Relaxed structures: Cd3Ti on amorphous ZrO2

The learned potential PET-MAD made the oxide and the electrode by melting and quenching. DFT then relaxed the atoms toward forces of 0.1 eV/Å.

A periodic stack of oxide and electrode (Cd44O84Ti15Zr42), relaxed in r2SCAN:
185
Lattice="10.5 0 0 0 10.5 0 0 0 26.8826" pbc="T T T"
Zr 3.842 9.556 0.02
Zr 3.572 2.655 0.083
Zr 1.218 6.023 0.29
Zr 9.578 9.382 0.51
O 8.216 7.692 0.634
Zr 10.198 2.408 0.774
Zr 6.931 1.067 0.929
O 0.376 0.428 1.12
O 5.449 2.76 1.133
O 5.166 8.232 1.147
O 0.588 4.284 1.155
O 0.363 7.77 1.166
O 3.518 0.68 1.251
O 8.19 2.834 1.367
Zr 6.819 4.399 1.694
O 7.902 9.897 1.712
O 4.988 5.716 1.752
O 2.908 3.009 2.01
O 2.732 8.935 2.076
O 2.258 6.133 2.19
Zr 7.233 8.035 2.306
Zr 1.923 0.393 2.527
O 7.768 5.942 2.631
Zr 4.012 7.335 2.678
O 6.092 0.971 2.91
O 0.376 2.34 2.913
Zr 1.546 4.162 3.124
Zr 4.578 2.507 3.222
Zr 0.965 7.661 3.181
O 6.047 3.89 3.563
O 0.209 5.774 3.644
O 8.9 8.046 3.57
O 0.655 9.674 3.559
O 5.73 7.727 3.751
O 8.742 0.713 4.016
O 3.08 1.113 4.084
O 3.317 4.074 4.27
Zr 8.823 6.04 4.342
O 2.726 7.574 4.328
O 8.582 4.059 4.634
Zr 6.836 0.651 4.826
Zr 9.782 2.318 4.85
O 0.937 3.585 5.089
Zr 9.735 9.654 5.122
O 5.339 2.094 5.194
O 5.255 9.859 5.295
O 0.297 7.849 5.438
O 7.144 6.152 5.564
Zr 6.626 3.911 5.659
O 7.753 9.379 5.682
O 10.489 0.803 5.918
Zr 6.152 7.987 5.852
Zr 3.744 0.552 5.971
O 7.844 2.105 6.064
Zr 2.626 3.939 6.182
Zr 2.208 7.767 6.287
O 4.355 7.434 6.509
O 2.529 9.687 6.619
O 4.815 4.432 6.752
O 2.441 5.809 6.804
O 3.284 2.223 7.047
Ti 4.446 6.028 7.836
Ti 7.642 2.291 8.028
Ti 4.938 2.939 8.14
Cd 9.928 4.11 8.12
Cd 5.938 0.063 8.199
Cd 7.268 5.006 8.714
Cd 8.863 9.756 8.791
Cd 6.479 7.876 8.977
Cd 1.401 2.29 9.068
Cd 1.994 5.099 9.15
Cd 1.051 9.828 9.544
Cd 2.984 7.571 9.898
Cd 9.845 6.392 10.046
Cd 3.89 0.68 10.089
Cd 9.226 2.384 10.564
Ti 6.973 0.309 10.736
Ti 6.2 2.956 10.66
Cd 5.38 5.812 10.766
Ti 3.552 3.454 11.01
Cd 7.99 8.03 11.442
Cd 5.012 8.794 11.523
Cd 0.869 4.529 11.745
Ti 1.636 1.498 11.815
Cd 8.233 4.896 12.172
Cd 2.072 9.055 12.171
Cd 9.654 10.471 12.185
Ti 4.63 1.421 12.63
Ti 7.497 2.024 12.857
Ti 5.441 4.06 13.07
Cd 3.251 6.037 13.185
Ti 10.304 2.668 13.526
Cd 6.741 9.954 13.628
Cd 6.345 6.947 13.664
Cd 9.609 8.093 13.804
Ti 2.546 3.054 13.911
Ti 1.316 0.412 14.253
Cd 4.045 9.301 14.343
Cd 0.55 5.131 14.684
Cd 8.043 3.942 15.028
Cd 1.756 7.8 15.148
Cd 8.92 0.716 15.174
Cd 5.569 2.307 15.258
Cd 5.226 5.233 15.595
Cd 7.385 8.628 16
Cd 3.303 0.828 16.148
Ti 0.736 2.451 16.24
Cd 9.809 7.204 16.583
Cd 0.42 9.882 16.834
Cd 3.401 3.507 17.014
Cd 6.571 0.611 17.223
Cd 1.552 5.543 17.387
Cd 7.221 6.229 17.441
Cd 9.423 4.385 17.518
Ti 6.699 3.444 17.84
Cd 4.294 6.288 18.085
Cd 9.111 1.59 18.234
Cd 2.624 8.69 18.334
Cd 5.75 8.752 18.452
Cd 1.624 1.128 18.669
O 6.644 3.4 19.707
O 4.723 5.428 20.295
O 5.556 0.251 20.423
O 8.563 5.461 20.497
O 3.554 2.233 20.628
Zr 6.701 6.427 20.633
O 1.21 7.356 20.607
O 7.174 8.364 20.604
O 8.245 1.415 20.75
O 2.011 4.926 20.849
Zr 0.077 5.675 20.891
Zr 5.062 3.509 21.058
O 10.413 3.517 21.092
Zr 0.971 9.354 21.141
Zr 8.35 3.342 21.209
Zr 3.265 6.665 21.224
O 1.578 0.79 21.306
Zr 7.249 10.283 21.381
Zr 3.871 0.252 21.482
O 3.085 8.911 21.454
O 9.486 9.436 21.55
Zr 1.882 2.998 21.706
O 5.241 7.15 21.987
O 6.656 4.661 22.058
O 3.657 4.071 22.482
O 5.821 2.372 22.708
O 10.285 5.893 22.791
O 5.531 10.038 22.914
O 8.728 3.183 23.241
O 2.927 6.631 23.201
O 0.932 8.81 23.222
O 3.286 1.121 23.288
O 7.942 0.23 23.427
Zr 9.399 9.273 23.58
O 1.414 3.398 23.715
O 7.722 7.992 23.703
Zr 5.628 8.066 23.706
Zr 6.376 4.099 24.051
O 10.393 0.564 24.266
Zr 3.093 4.719 24.31
Zr 5.239 1.145 24.401
Zr 10.063 4.729 24.427
O 8 5.273 24.441
O 5.022 5.636 24.513
Zr 2.165 7.949 24.617
Zr 8.716 1.709 24.672
O 3.995 8.835 24.685
Zr 1.809 0.995 24.799
O 4.44 3.129 24.953
O 1.457 5.892 25.056
O 6.822 2.332 25.177
O 9.543 8.582 25.535
Zr 8.068 6.937 25.648
O 3.698 0.902 25.732
O 9.767 3.115 25.729
O 6.106 7.611 25.666
O 1.85 9.693 25.793
O 9.822 5.879 26.129
O 5.835 0.097 26.425
O 1.621 2.224 26.39
O 3.257 4.747 26.526
O 8.741 0.788 26.617
O 3.001 7.393 26.576
O 6.729 5.279 26.748
Zr 4.894 6.266 26.671

A periodic stack of oxide and electrode (Cd44O84Ti15Zr42), relaxed in r2SCAN:
185
Lattice="10.5 0 0 0 10.5 0 0 0 27.1693" pbc="T T T"
Zr 7.189 0.896 0.032
Zr 7.18 5.429 0.109
O 8.366 9.72 0.135
O 8.505 7.15 0.313
Zr 2.131 3.405 0.375
O 2.988 1.551 0.72
Zr 9.476 3.14 0.731
O 5.48 1.325 1.137
O 0.466 4.789 1.262
O 3.411 6.821 1.331
O 0.61 7.293 1.257
Zr 9.575 8.727 1.438
O 8.15 1.727 1.637
O 0.583 2.26 1.565
O 0.825 9.904 1.593
O 8.167 4.423 1.65
Zr 2.414 8.637 1.752
O 3.639 3.811 1.902
O 6.02 5.639 2.062
Zr 4.223 1.919 2.528
O 3.795 9.897 2.482
Zr 4.061 5.645 2.844
O 9.137 10.075 2.924
Zr 0.414 0.867 3.038
Zr 0.399 6.077 3.056
O 9.221 7.482 3.15
O 6.218 2.872 3.407
Zr 7.234 4.764 3.399
O 6.578 9.866 3.371
O 2.345 1.522 3.468
O 1.625 7.907 3.513
Zr 7.662 1.16 3.654
O 2.193 5.145 3.785
O 9.481 2.049 3.957
O 9.383 4.864 4.041
O 4.221 7.426 4.108
Zr 4.766 9.501 4.288
Zr 7.868 8.58 4.404
O 5.241 4.909 4.472
O 4.642 1.179 4.565
O 7.292 6.441 4.724
O 0.79 0.101 5.05
O 0.625 6.419 5.259
O 8.391 10.299 5.281
Zr 2.577 1.309 5.468
O 7.372 2.101 5.48
Zr 2.145 7.907 5.49
O 1.022 2.808 5.562
O 6.044 8.506 5.587
O 3.197 9.697 5.588
Zr 5.552 3.068 5.678
O 3.46 3.234 5.77
Zr 1.884 4.631 5.841
Zr 9.432 2.84 5.895
Zr 9.17 6.023 5.873
Zr 5.376 6.523 5.851
O 3.229 6.357 6.274
O 8.84 8.058 6.27
O 8.062 4.332 6.376
Zr 9.958 10.024 6.518
O 5.633 4.758 6.944
O 0.024 4.704 6.994
O 0.958 8.54 7.045
O 9.683 1.399 7.162
Ti 7.228 4.876 8.027
Ti 8.255 7.58 8.136
Cd 3.946 1.56 8.429
Cd 6.724 1.826 8.657
Ti 10.139 5.494 8.767
Ti 0.511 8.213 8.895
Cd 1.277 0.599 9.214
Cd 2.662 6.097 9.177
Cd 5.56 6.982 9.299
Cd 8.758 10.202 9.386
Cd 1.85 3.418 9.588
Cd 9.275 2.892 9.688
Cd 6.109 9.628 10.33
Cd 4.654 4.125 10.45
Cd 3.34 8.704 10.478
Cd 8.942 7.359 10.916
Cd 7.402 4.751 11.017
Cd 3.513 0.914 11.559
Cd 1.233 7.011 11.609
Cd 0.15 9.822 11.591
Cd 6.325 1.69 11.837
Cd 0.575 2.251 12.006
Cd 4.134 6.617 12.298
Cd 9.928 5.125 12.637
Cd 2.457 4.315 12.717
Cd 7.922 9.807 12.809
Cd 7.102 6.778 13.148
Ti 2.361 9.068 13.312
Ti 5.043 9.269 13.284
Cd 5.225 3.921 13.458
Cd 8.31 2.982 13.751
Ti 10.047 8.056 13.876
Cd 10.399 0.644 14.286
Cd 2.996 1.376 14.372
Ti 1.65 6.435 14.699
Cd 6.331 1.092 14.77
Ti 0.574 3.521 14.837
Cd 4.7 6.617 15.032
Cd 9.225 5.656 15.401
Cd 7.415 8.414 15.467
Ti 2.996 4.156 15.693
Ti 4.437 9.403 15.786
Cd 1.573 9.283 15.976
Cd 6.178 4.088 16.096
Ti 9.059 2.766 16.542
Cd 9.376 10.194 16.745
Ti 1.29 1.88 16.792
Cd 4.236 1.651 17.002
Cd 2.795 6.852 17.39
Cd 6.614 10.399 17.441
Cd 10.28 7.482 17.501
Ti 0.685 4.601 17.819
Cd 5.669 7.137 17.822
Cd 8.166 5.222 18.036
Cd 3.916 4.239 18.256
Ti 3.776 9.523 18.271
Cd 6.957 2.529 18.559
Cd 1.083 10.092 18.785
Cd 9.904 2.053 19.096
O 0.791 4.795 19.848
O 4.501 9.591 20.043
O 7.811 8.309 20.188
O 3.634 4.28 20.536
Zr 2.452 5.952 20.51
O 6.071 2.664 20.695
Zr 9.685 8.146 20.886
Zr 6.122 8.766 21.034
O 9.182 2.957 21.089
O 1.248 7.758 21.117
Zr 2.769 9.226 21.33
O 3.782 7.272 21.445
O 9.672 10.069 21.41
Zr 4.202 2.639 21.531
O 9.305 6.094 21.62
O 2.894 1.028 21.8
Zr 10.444 4.412 21.773
Zr 7.419 2.904 22.191
O 6.942 10.193 22.218
O 1.748 5.344 22.341
O 6.422 7.178 22.399
O 4.537 9.279 22.64
O 5.562 1.929 23.125
O 1.654 9.56 23.107
O 3.579 3.488 23.221
O 6.499 4.455 23.159
O 9.398 8.164 23.155
Zr 8.9 10.269 23.214
Zr 7.925 6.03 23.274
O 8.999 4.194 23.375
Zr 4.589 7.189 23.382
O 0.962 3.067 23.475
Zr 1.955 1.034 23.619
O 8.216 1.7 23.573
Zr 5.641 10.479 23.911
Zr 0.758 7.839 24.104
O 10.476 0.762 24.251
Zr 2.288 4.791 24.379
O 2.692 7.188 24.367
O 0.389 5.826 24.595
Zr 9.73 2.737 24.699
O 4.374 5.52 24.674
O 7.427 9.784 24.728
O 3.466 0.477 24.805
Zr 5.122 3.365 24.774
O 5.162 8.348 24.921
O 7.597 6.645 25.067
O 5.675 1.365 25.647
O 3.269 3.31 25.742
O 0.2 8.075 25.911
O 0.586 3.151 26.23
Zr 7.108 8.343 26.211
O 8.636 2.052 26.301
O 6.25 4.032 26.258
O 9.047 4.705 26.44
Zr 3.809 7.04 26.399
O 2.197 5.544 26.472
Zr 0.052 6.098 26.698
Zr 4.135 0.303 26.803
O 3.14 8.926 26.94
O 5.729 6.893 26.966
O 5.842 9.706 27.065

A periodic stack of oxide and electrode (Cd44O84Ti15Zr42), relaxed in r2SCAN:
185
Lattice="10.5 0 0 0 10.5 0 0 0 27.4636" pbc="T T T"
Zr 7.539 9.544 0.134
O 2.863 2.171 0.15
Zr 3.948 4.079 0.299
O 5.606 5.372 0.304
Zr 7.492 2.24 0.375
O 9.323 3.348 0.357
O 1.593 8.196 0.535
O 5.407 2.397 0.614
O 9.619 9.004 0.809
O 0.757 0.811 0.891
O 2.752 5.549 1.037
O 5.966 0.023 1.228
O 8.454 0.675 1.269
O 7.984 5.811 1.258
O 3.322 10.297 1.412
O 0.093 5.89 1.526
O 1.097 3.364 1.75
Zr 5.982 6.725 1.827
O 4.51 8.08 1.973
O 7.322 8.299 2.003
Zr 2.399 1.67 2.232
Zr 9.258 7.338 2.17
O 7.441 3.232 2.296
Zr 2.294 8.661 2.348
O 3.814 3.565 2.395
Zr 9.442 4.098 2.39
Zr 9.891 0.204 2.599
Zr 2.14 4.846 3.024
Zr 5.185 9.811 3.009
Zr 5.657 2.563 3.136
O 1.503 0.039 3.156
O 9.837 2.122 3.277
O 2.243 6.886 3.346
O 0.072 8.507 3.276
O 4.118 1.083 3.355
O 8.792 5.858 3.57
O 5.835 6.153 3.677
O 6.544 0.851 3.818
O 0.308 4.5 4.034
O 2.123 2.447 4.217
O 3.44 9.079 4.157
O 8.918 10.083 4.272
O 6.075 8.949 4.692
O 5.521 3.32 4.91
O 2.956 5.068 4.919
Zr 2.482 0.241 5.125
Zr 0.23 2.655 5.241
Zr 2.619 7.209 5.323
Zr 6.234 7.005 5.412
Zr 7.331 10.363 5.436
Zr 9.342 5.708 5.493
O 0.505 0.66 5.572
O 8.445 7.684 5.56
Zr 10.167 8.95 5.591
O 0.496 6.876 5.748
O 9.038 3.667 5.837
Zr 3.474 3.333 6.049
O 1.743 8.995 6.034
O 7.261 5.463 6.216
O 4.414 7.074 6.231
O 3.623 1.327 6.256
O 7.19 1.52 6.599
Zr 6.74 3.529 6.635
O 1.511 3.382 6.656
O 8.92 10.011 6.939
O 4.915 3.796 7.354
Ti 8.015 0.589 8.196
Cd 5.401 9.971 8.673
Cd 0.949 3.983 8.809
Cd 4.404 7.171 8.896
Cd 7.648 8.228 8.925
Cd 9.564 6.16 9.051
Cd 8.488 3.299 9.3
Cd 6.591 5.505 9.814
Cd 2.785 9.459 9.761
Cd 2.523 2.048 10.246
Cd 1.766 6.581 10.308
Cd 10.059 1.194 10.354
Cd 3.739 4.652 10.543
Cd 0.112 8.867 10.619
Cd 5.931 2.82 10.829
Cd 7.399 0.048 11.063
Cd 4.506 0.351 11.597
Cd 7.284 7.584 11.811
Cd 0.675 3.267 12.096
Cd 10.008 6.441 12.159
Cd 8.241 4.118 12.302
Ti 1.512 0.526 12.428
Cd 2.536 8.33 12.731
Cd 5.638 5.18 12.803
Ti 3.641 2.801 12.872
Cd 9.437 9.612 13.051
Cd 2.323 5.461 13.186
Cd 6.523 1.768 13.509
Cd 9.42 1.906 14
Cd 6.776 9.493 14.016
Cd 3.578 0.283 14.311
Ti 7.816 6.535 14.397
Ti 10.107 4.663 14.464
Cd 4.926 7.352 14.562
Ti 1.904 2.826 14.837
Cd 0.025 7.597 14.797
Ti 7.629 3.848 15.305
Cd 4.319 4.624 15.317
Cd 0.371 0.072 15.494
Cd 2.601 8.5 15.714
Cd 5.083 2.069 16.009
Ti 1.524 5.46 16.092
Ti 5.201 9.648 16.42
Cd 8.185 8.598 16.522
Cd 7.743 0.982 16.636
Ti 10.448 3.014 16.71
Ti 9.244 5.751 16.721
Cd 6.484 5.939 16.978
Ti 2.719 0.581 17.095
Cd 3.76 6.507 17.501
Cd 2.833 3.283 17.731
Cd 0.522 8.003 17.683
Cd 7.942 3.525 18.225
Cd 0.089 0.444 18.5
Ti 5.001 0.767 18.579
Cd 6.075 8.225 18.652
Ti 3.347 9.121 18.731
Cd 0.658 4.97 18.811
Ti 2.567 0.974 19.877
O 4.755 1.292 20.54
O 7.14 3.582 20.526
O 1.811 6.202 20.492
Zr 3.773 6.428 20.48
O 4.386 4.561 20.641
O 2.636 9.628 20.66
O 6.861 9.372 21.002
O 10.177 8.256 21.116
Zr 4.845 9.578 21.135
Zr 5.299 3.058 21.411
O 9.994 4.609 21.592
O 4.731 7.598 21.816
Zr 8.005 4.655 21.905
O 7.27 6.51 21.903
Zr 0.928 9.792 21.862
O 1.722 1.487 21.965
Zr 0.568 6.501 22.029
Zr 8.325 8.514 22.008
Zr 0.659 3.11 22.65
O 1.814 7.89 22.81
O 9.4 10.122 22.862
O 6.601 3.802 23.059
O 1.48 4.971 23.128
O 4.255 10.233 23.124
O 4.295 2.596 23.169
O 9.473 7.033 23.292
O 9.501 2.514 23.488
O 4.346 5.434 23.549
Zr 5.771 6.743 23.517
O 7.234 8.62 23.847
O 1.533 10.15 23.78
O 6.917 1.095 23.872
Zr 2.937 1.115 23.991
O 1.811 2.763 24.372
Zr 8.878 0.819 24.479
O 4.611 8.087 24.526
Zr 2.838 4.686 24.638
Zr 5.738 9.9 24.558
Zr 5.85 2.789 24.682
Zr 2.537 8.385 24.669
O 7.267 6.072 24.812
Zr 8.973 7.574 25.164
O 4.635 1.161 25.32
O 2.595 6.488 25.567
O 4.353 3.813 25.748
O 0.611 8.032 25.651
O 9.111 9.568 25.75
O 10.459 1.222 25.913
O 2.626 10.053 26.003
O 7.169 3.523 26.115
O 7.449 0.854 26.335
O 9.642 5.978 26.32
O 1.623 4.337 26.495
O 5.594 9.508 26.496
Zr 7.61 5.441 26.761
O 7.575 7.637 26.789
Zr 0.478 9.81 26.819
Zr 1.134 6.321 27.145
Zr 0.71 2.648 27.21
Zr 4.415 0.499 27.359

A periodic stack of oxide and electrode (Cd44O84Ti15Zr42), relaxed in r2SCAN:
185
Lattice="10.5 0 0 0 10.5 0 0 0 26.8673" pbc="T T T"
O 5.854 3.971 0.098
Zr 6.978 8.811 0.148
Zr 3.337 9.657 0.093
O 7.862 0.153 0.211
O 8.428 3.24 0.246
Zr 7.476 5.444 0.179
Zr 6.619 2.003 0.406
Zr 3.987 6.056 0.525
O 1.984 6.209 0.691
O 10.197 1.446 1.034
O 8.07 7.407 1.204
O 0.382 3.919 1.302
O 3.68 8.068 1.343
O 2.4 0.328 1.385
O 10.318 9.211 1.389
O 5.083 1.565 1.76
O 3.244 4.263 1.765
O 10.493 6.653 2.008
O 5.939 9.219 2
O 7.835 4.766 2.134
O 5.291 6.195 2.167
O 7.499 1.901 2.322
Zr 9.155 3.095 2.269
Zr 0.761 0.347 2.513
Zr 1.444 5.246 2.508
Zr 3.718 2.572 2.85
Zr 9.342 7.997 3.018
Zr 6.476 0.321 3.205
Zr 4.606 7.998 3.192
O 8.32 9.829 3.324
O 2.024 1.674 3.612
O 9.95 1.665 3.63
Zr 6.535 5.296 3.552
O 2.726 6.699 3.636
O 10.171 4.258 3.748
O 5.05 3.83 3.91
O 0.345 9.442 4.038
O 7.879 6.838 4.089
O 2.311 4.102 4.317
O 4.842 1.28 4.377
O 3.311 9.144 4.387
O 5.869 9.193 4.538
O 10.446 6.94 4.692
O 5.293 6.585 4.792
Zr 0.689 2.805 4.937
O 7.476 4.127 5
Zr 9.106 0.201 5.116
O 7.357 1.202 5.069
Zr 1.718 8.016 5.051
Zr 3.653 5.316 5.284
Zr 9.237 5.403 5.47
Zr 5.889 2.713 5.574
Zr 7.027 7.804 5.909
Zr 4.544 10.126 5.928
O 8.522 9.043 6.009
O 0.029 1.268 6.088
O 10.498 4.154 6.344
O 2.511 6.585 6.273
O 4.69 4.114 6.477
O 8.021 6.31 6.746
O 5.079 1.347 6.971
O 5.605 8.721 7.084
Cd 2.502 9.611 8.002
Cd 10.343 0.343 8.245
Cd 2.048 6.61 8.537
Cd 0.891 4.008 8.616
Ti 4.693 1.047 8.86
Cd 3.953 4.095 8.946
Ti 5.343 9.026 8.964
Cd 7.651 0.308 9.084
Cd 6.339 5.941 9.43
Cd 2.001 1.607 9.692
Cd 9.48 2.365 10.128
Cd 6.619 3.037 10.09
Cd 0.735 8.793 10.078
Cd 3.82 6.94 10.66
Cd 0.339 6.01 10.845
Ti 3.453 9.779 11.13
Cd 6.045 0.316 11.503
Cd 4.099 2.398 11.479
Cd 6.413 7.966 11.531
Cd 8.384 4.66 11.72
Cd 0.774 3.344 12.134
Cd 9.113 8.533 12.106
Cd 1.008 0.484 12.366
Cd 5.524 4.823 12.627
Ti 1.615 8.241 12.685
Cd 8.527 1.334 12.803
Cd 2.524 5.457 12.839
Ti 4.256 7.689 13.393
Cd 10.187 6.245 13.756
Ti 5.832 1.923 13.939
Cd 3.058 2.737 14.121
Ti 6.56 9.688 14.118
Cd 3.497 10.222 14.214
Cd 7.145 6.844 14.299
Cd 7.92 3.96 14.548
Cd 10.123 9.456 14.685
Cd 0.143 2.243 14.804
Ti 2.127 7.429 15.217
Cd 4.382 5.346 15.256
Ti 8 1.21 15.586
Cd 1.522 4.641 15.822
Ti 4.976 8.124 15.991
Ti 5.432 0.258 16.397
Cd 9.445 5.962 16.411
Cd 5.754 3.078 16.688
Cd 7.791 8.699 16.691
Cd 2.811 1.986 16.879
Cd 0.074 0.643 17.216
Cd 2.845 9.657 17.243
Cd 6.386 5.956 17.367
Cd 8.673 3.496 17.524
Cd 0.304 8.231 17.496
Cd 3.135 6.805 17.952
Cd 7.694 0.88 18.238
Cd 3.783 4.21 18.591
Ti 5.851 8.971 18.906
Ti 4.618 1.398 19.164
Ti 9.003 6.599 19.221
Ti 8.782 9.184 19.569
O 0.395 2.821 20.221
O 7.549 5.753 20.323
O 5.251 7.658 20.31
O 0.056 9.883 20.346
O 5.173 10.298 20.308
O 6.203 2.196 20.359
O 2.883 1.172 20.478
O 10.464 6.206 20.519
O 2.56 8.111 20.877
Zr 7.088 0.399 21.046
Zr 6.797 3.97 21.137
O 4.854 4.502 21.107
Zr 0.451 1.147 21.268
Zr 3.891 6.423 21.279
Zr 7.074 7.452 21.306
Zr 0.503 8.144 21.256
Zr 0.215 4.423 21.383
Zr 3.382 2.956 21.573
O 2.299 4.855 21.646
Zr 3.495 9.974 21.573
O 8.264 9.185 21.693
O 9.008 1.378 21.9
O 8.713 4.174 22.186
O 1.693 10.077 22.523
O 1.473 2.428 22.632
O 5.538 6.52 22.616
O 4.009 1.245 22.837
O 6.454 3.231 23.027
O 6.828 0.322 23.133
O 3.045 6.948 23.232
O 8.126 7.008 23.173
O 4.446 9.138 23.227
O 0.31 5.21 23.302
O 0.004 8.362 23.269
O 3.637 3.723 23.555
Zr 8.155 2.026 23.651
Zr 8.511 9.028 23.801
Zr 2.194 5.245 24.049
Zr 8.88 5.342 24.025
Zr 1.975 8.606 24.245
Zr 5.201 0.288 24.445
O 9.103 0.341 24.548
Zr 2.439 1.916 24.465
Zr 5.101 7.309 24.465
O 9.338 3.3 24.636
Zr 5.37 3.736 24.801
O 6.589 8.802 24.799
O 7.057 5.071 24.962
O 3 10.438 24.981
O 1.254 6.785 25.135
O 6.689 1.913 25.196
O 4.148 5.456 25.333
O 4.253 2.094 25.431
O 1.694 3.727 25.391
O 0.758 1.354 25.587
O 3.59 8.014 25.604
O 9.062 8.526 25.837
O 9.381 5.713 26.109
O 1.161 9.105 26.128
Zr 10.494 3.097 26.332
O 5.944 6.931 26.518
O 5.235 10.225 26.471
Zr 9.918 10.404 26.454
Zr 0.194 7.268 26.849

A periodic stack of oxide and electrode (Cd44O84Ti15Zr42), relaxed in r2SCAN:
185
Lattice="10.5 0 0 0 10.5 0 0 0 26.9489" pbc="T T T"
Zr 1.861 2.853 0.018
O 0.614 9.522 0.057
Zr 9.757 0.419 0.256
Zr 9.786 5.983 0.511
Zr 7.373 3.657 0.581
O 3.167 4.433 0.592
O 5.958 10.44 0.875
O 3.393 1.74 0.973
O 1.023 6.921 1.017
O 0.702 4.264 1.137
O 3.617 6.932 1.191
O 3.127 9.52 1.339
O 0.762 1.63 1.428
O 8.662 1.999 1.523
O 6.193 7.766 1.486
O 5.901 4.94 1.605
O 8.596 9.794 1.62
O 6.099 2.38 1.699
O 8.621 4.734 1.874
Zr 2.213 5.527 2.074
O 9.093 7.168 2.146
Zr 7.144 0.624 2.434
Zr 2.45 0.812 2.484
Zr 7.237 6.346 2.647
Zr 4.432 8.336 2.557
Zr 10.155 3.143 2.7
Zr 5.363 3.583 3.217
O 3.526 4.588 3.391
Zr 9.394 8.803 3.351
O 0.555 4.924 3.522
O 5.839 9.632 3.487
O 3.928 1.911 3.646
O 2.812 7.183 3.659
O 0.701 10.064 3.697
O 1.444 2.279 3.769
O 5.417 6.912 3.789
O 3.289 9.941 3.807
O 6.968 4.652 3.972
O 8.377 10.392 4.076
O 6.374 1.713 4.171
O 7.871 7.657 4.261
O 9.364 2.334 4.404
O 0.191 7.712 4.664
Zr 4.821 0.406 4.891
Zr 2.01 8.719 4.967
Zr 2.909 3.108 5.191
Zr 3.988 6.09 5.187
Zr 0.355 1.058 5.287
Zr 0.306 5.812 5.323
O 4.824 4.093 5.386
Zr 6.307 8.227 5.389
O 4.256 8.502 5.562
Zr 7.83 1.238 5.723
O 2.213 4.935 5.691
O 9.021 5.257 5.854
Zr 7.112 4.699 6.015
O 6.413 10.229 6.064
O 3.915 1.553 6.312
O 5.884 6.395 6.259
O 1.701 10.171 6.314
O 1.463 2.291 6.418
O 9.467 0.635 6.585
O 7.263 2.876 6.676
Ti 2.668 0.865 7.6
Cd 1.966 6.796 7.648
Cd 4.096 8.653 8.031
Cd 1.03 3.111 8.9
Cd 10.103 5.95 8.914
Cd 6.875 9.053 8.933
Cd 6.878 5.957 8.971
Cd 8.58 3.552 9.303
Cd 3.609 5.336 9.459
Cd 6.567 1.375 9.635
Cd 3.93 2.558 9.611
Cd 9.573 8.856 10.063
Cd 1.32 0.395 10.176
Ti 4.235 10.302 10.22
Cd 2.2 8.059 10.64
Ti 5.136 7.413 10.691
Ti 5.619 4.631 11.428
Cd 8.181 6.401 11.529
Cd 0.547 5.523 11.618
Cd 8.425 1.859 11.695
Cd 6.876 9.47 11.915
Cd 2.742 3.346 12.126
Cd 5.372 1.748 12.347
Ti 3.506 6.061 12.467
Cd 10.288 10.326 12.631
Cd 2.596 0.579 12.8
Cd 4.224 8.841 12.95
Ti 6.077 6.593 13.401
Cd 10.465 2.75 13.528
Cd 1.19 7.805 13.486
Cd 7.304 3.833 13.652
Cd 8.761 8.316 13.768
Ti 4.512 4.265 14.265
Ti 1.776 4.998 14.287
Cd 9.352 5.621 14.537
Cd 8.23 0.618 14.676
Cd 6.044 9.076 15.149
Cd 5.303 1.358 15.201
Cd 2.414 2.135 15.299
Ti 3.814 6.849 15.266
Cd 2.798 9.555 15.414
Ti 0.962 6.848 16.235
Cd 0.198 3.724 16.431
Cd 8.153 7.622 16.45
Cd 7.581 2.872 16.457
Cd 6.111 5.424 16.459
Ti 2.738 4.84 16.672
Cd 4.751 2.922 17.515
Cd 1.134 10.205 17.561
Cd 7.181 0.056 17.704
Cd 5.611 7.998 17.859
Cd 4.197 0.105 17.952
Cd 9.596 1.614 18.048
Cd 8.78 5.187 17.969
Ti 2.722 7.863 18.386
Ti 2.058 2.361 18.461
Cd 10.206 7.772 18.472
Ti 1.385 5.145 18.765
Ti 4.21 5.555 18.751
O 1.8 1.64 20.202
O 2.579 8.416 20.277
O 4.484 5.576 20.634
O 9.95 7.515 20.634
O 4.763 0.093 20.692
O 1.178 5.341 20.682
Zr 6.75 9.809 20.82
O 6.62 7.862 20.906
Zr 2.715 10.396 20.856
O 6.989 1.482 21.112
O 9.828 3.367 21.071
O 7.77 5.074 21.138
Zr 1.408 3.344 21.401
Zr 2.817 6.637 21.386
Zr 9.691 5.66 21.468
Zr 6.09 6.17 21.733
Zr 8.015 3.001 21.874
O 8.499 9.745 21.939
O 3.413 2.561 21.983
O 1.121 10.102 22.113
Zr 5.141 1.547 22.209
Zr 10.201 8.657 22.242
O 6.039 3.512 22.398
O 4.316 7.525 22.6
O 1.324 7.313 22.79
O 2.631 4.894 22.859
O 6.12 10.209 22.91
O 3.443 0.021 22.968
O 9.083 6.962 22.987
O 0.11 4.643 23.095
O 1.198 2.164 23.309
O 8.615 1.812 23.526
O 6.322 5.94 23.676
O 8.198 4.252 23.864
Zr 3.078 3.137 23.967
Zr 4.484 9.001 24.018
Zr 8.046 10.304 23.963
O 10.092 9.746 24.114
Zr 1.418 0.265 24.153
O 4.944 2.109 24.195
Zr 1.4 5.941 24.299
Zr 6.191 3.861 24.452
Zr 9.921 3.271 24.576
O 7.354 8.415 24.572
Zr 8.08 6.477 24.71
O 4.297 4.45 25.068
O 2.646 9.279 25.06
O 1.463 3.97 25.244
O 10.201 6.235 25.398
O 5.448 10.193 25.42
O 2.855 1.649 25.483
O 0.163 1.605 25.716
O 2.701 6.63 25.674
O 5.114 7.712 25.872
O 6.55 2.472 26.041
O 8.171 10.441 26.017
O 6.616 5.119 26.1
O 9.12 3.999 26.345
Zr 4.959 1.271 26.471
Zr 4.588 5.835 26.599
O 8.18 7.149 26.676
Zr 6.772 8.807 26.662
Zr 2.225 8.312 26.912
